Relaxed surfaces of ZrPdSb (Pnma)

Miller indices refer to the conventional cell with roughly a = 6.8 Å, b = 4.3 Å, c = 7.8 Å. A slab's termination, or an adsorbate's site, needn't be the most stable one. Unless it was free, the lattice is the bulk crystal's, which may come from another functional.

A (210) slab (16 Pd, 16 Sb and 16 Zr atoms), relaxed in PBEsol:
48
Lattice="7.9136 0 0 0 10.9481 0 0 0 24.4881" pbc="T T F"
Sb 0.917 0.346 7.428
Sb 3.039 5.82 7.428
Zr 2.267 2.952 7.955
Zr 1.689 8.426 7.955
Pd 0.487 5.22 8.269
Pd 3.47 10.694 8.269
Sb 4.897 1.952 8.535
Pd 7.449 2.458 8.529
Sb 6.973 7.426 8.535
Pd 4.422 7.932 8.529
Zr 5.492 4.823 8.835
Zr 6.379 10.297 8.835
Zr 1.536 0.782 10.358
Sb 0.915 3.682 10.392
Zr 2.421 6.256 10.358
Sb 3.041 9.156 10.392
Pd 3.533 3.097 10.673
Pd 0.424 8.571 10.673
Pd 4.522 0.344 10.988
Pd 7.349 5.818 10.988
Zr 6.305 2.611 11.323
Zr 5.566 8.085 11.323
Sb 4.828 5.233 11.635
Sb 7.043 10.707 11.635
Sb 3.086 1.541 12.853
Sb 0.871 7.016 12.853
Zr 1.609 4.163 13.165
Zr 2.348 9.638 13.165
Pd 0.565 0.956 13.5
Pd 3.392 6.43 13.5
Pd 4.381 3.677 13.815
Pd 7.49 9.151 13.815
Zr 5.493 0.518 14.13
Sb 6.998 3.092 14.096
Zr 6.378 5.992 14.13
Sb 4.872 8.567 14.096
Zr 2.422 1.951 15.653
Zr 1.535 7.425 15.653
Pd 0.465 4.316 15.959
Sb 3.017 4.822 15.953
Pd 3.492 9.79 15.959
Sb 0.94 10.296 15.953
Pd 7.427 1.554 16.219
Pd 4.443 7.028 16.219
Zr 5.646 3.822 16.533
Zr 6.224 9.296 16.533
Sb 4.874 0.954 17.06
Sb 6.996 6.428 17.06

A (101) slab (8 Pd, 8 Sb and 8 Zr atoms), relaxed in PBEsol:
24
Lattice="4.3059 0 0 0 10.4079 0 0 0 23.6244" pbc="T T F"
Sb 1.076 7.718 7.316
Zr 3.229 9.81 7.949
Zr 1.076 4.873 8.042
Sb 1.076 1.366 8.177
Pd 3.229 2.896 8.265
Pd 3.229 7.125 8.832
Pd 1.076 9.425 9.731
Sb 3.229 4.762 10.074
Pd 1.076 3.173 10.345
Zr 3.229 1.129 10.599
Zr 1.076 6.553 10.812
Sb 3.229 8.677 11.073
Sb 1.076 1.73 12.552
Zr 3.229 3.855 12.812
Zr 1.076 9.279 13.025
Pd 3.229 7.234 13.279
Sb 1.076 5.646 13.551
Pd 3.229 0.983 13.893
Pd 1.076 3.283 14.792
Pd 1.076 7.512 15.359
Sb 3.229 9.041 15.447
Zr 3.229 5.535 15.582
Zr 1.076 0.598 15.675
Sb 3.229 2.69 16.309

A (112) slab (16 Pd, 16 Sb and 16 Zr atoms), relaxed in PBEsol:
48
Lattice="8.0149 0 0 -3.3884 10.7417 0 0 0 24.475" pbc="T T F"
Sb 2.706 2.438 7.434
Sb -0.501 5.246 7.435
Pd 1.091 7.33 7.857
Pd 1.466 0.094 8.057
Zr 4.884 4.249 8.146
Sb 3.652 6.842 8.339
Zr 3.432 9.802 8.286
Pd 5.201 1.391 8.396
Sb 0.526 9.812 8.587
Zr -0.077 2.43 8.692
Zr -1.647 7.775 8.729
Pd 1.945 4.692 8.798
Pd -0.835 5.068 10.106
Zr 2.82 1.949 10.389
Sb -2.901 10.679 10.427
Sb 5.624 2.937 10.526
Zr 1.293 7.292 10.501
Pd 4.102 8.222 10.653
Zr 5.626 0.034 11.15
Zr 4.144 5.4 11.111
Pd -0.503 9.627 11.059
Sb 1.428 4.375 11.383
Pd -0.014 2.226 11.584
Sb -1.494 7.211 11.582
Pd 4.641 2.685 12.891
Sb 2.732 8.442 12.892
Sb 3.198 0.537 13.092
Zr -1 4.877 13.325
Pd 1.742 6.027 13.416
Zr -2.905 10.253 13.364
Pd 5.151 7.431 13.822
Sb 7.017 1.974 13.949
Sb 4.14 4.974 14.048
Zr -0.055 8.361 13.974
Zr 1.807 2.963 14.085
Pd 2.073 10.585 14.369
Pd 2.682 0.219 15.677
Zr 2.885 7.878 15.746
Zr 4.704 2.482 15.783
Sb 0.712 5.842 15.888
Pd -0.574 3.521 16.079
Sb -2.413 8.811 16.136
Zr 5.821 5.851 16.189
Zr 7.758 0.663 16.329
Pd 3.16 4.817 16.417
Pd 0.147 8.323 16.618
Sb 1.92 2.474 17.041
Sb 1.739 10.407 17.04

A (013) slab (20 Pd, 20 Sb and 20 Zr atoms), relaxed in PBEsol:
60
Lattice="6.7601 0 0 0 15.149 0 0 0 24.7246" pbc="T T F"
Sb 1.822 1.96 7.385
Sb 1.558 9.534 7.385
Sb 5.142 4.862 7.727
Sb 4.998 12.436 7.727
Zr 3.338 7.14 7.882
Zr 0.042 14.715 7.882
Pd 1.06 4.498 8.009
Pd 2.32 12.073 8.009
Pd 5.951 2.312 8.102
Pd 4.189 9.886 8.102
Zr 6.671 7.329 8.402
Zr 3.469 14.904 8.402
Zr 3.337 3.315 9.606
Zr 0.043 10.889 9.606
Pd 1.183 1.12 9.932
Pd 2.197 8.694 9.932
Sb 1.885 5.998 10.053
Sb 1.495 13.572 10.053
Sb 5.213 1.064 10.248
Pd 4.643 5.979 10.155
Sb 4.927 8.638 10.248
Pd 5.497 13.554 10.155
Zr 6.674 3.811 10.462
Zr 3.466 11.385 10.462
Zr 0.109 7.245 12.037
Zr 3.271 14.819 12.037
Sb 1.829 2.317 12.155
Sb 1.551 9.891 12.155
Pd 4.525 2.471 12.355
Pd 2.235 4.872 12.369
Pd 5.615 10.046 12.355
Pd 1.145 12.447 12.369
Sb 4.931 5.027 12.569
Sb 5.209 12.601 12.569
Zr 6.651 0.099 12.688
Zr 3.489 7.673 12.688
Zr 0.086 3.533 14.263
Zr 3.294 11.107 14.263
Sb 1.547 6.28 14.477
Sb 1.833 13.854 14.477
Pd 2.117 1.364 14.569
Pd 1.263 8.939 14.569
Sb 4.875 1.346 14.671
Sb 5.265 8.92 14.671
Pd 5.577 6.223 14.793
Pd 4.563 13.798 14.793
Zr 3.423 4.029 15.119
Zr 6.717 11.603 15.119
Zr 0.089 0.014 16.323
Zr 3.291 7.589 16.323
Pd 0.809 5.031 16.623
Pd 2.571 12.606 16.623
Pd 5.7 2.845 16.715
Pd 4.44 10.42 16.715
Zr 3.422 0.203 16.843
Zr 6.718 7.778 16.843
Sb 1.618 2.482 16.998
Sb 1.762 10.056 16.998
Sb 4.938 5.384 17.339
Sb 5.202 12.958 17.339
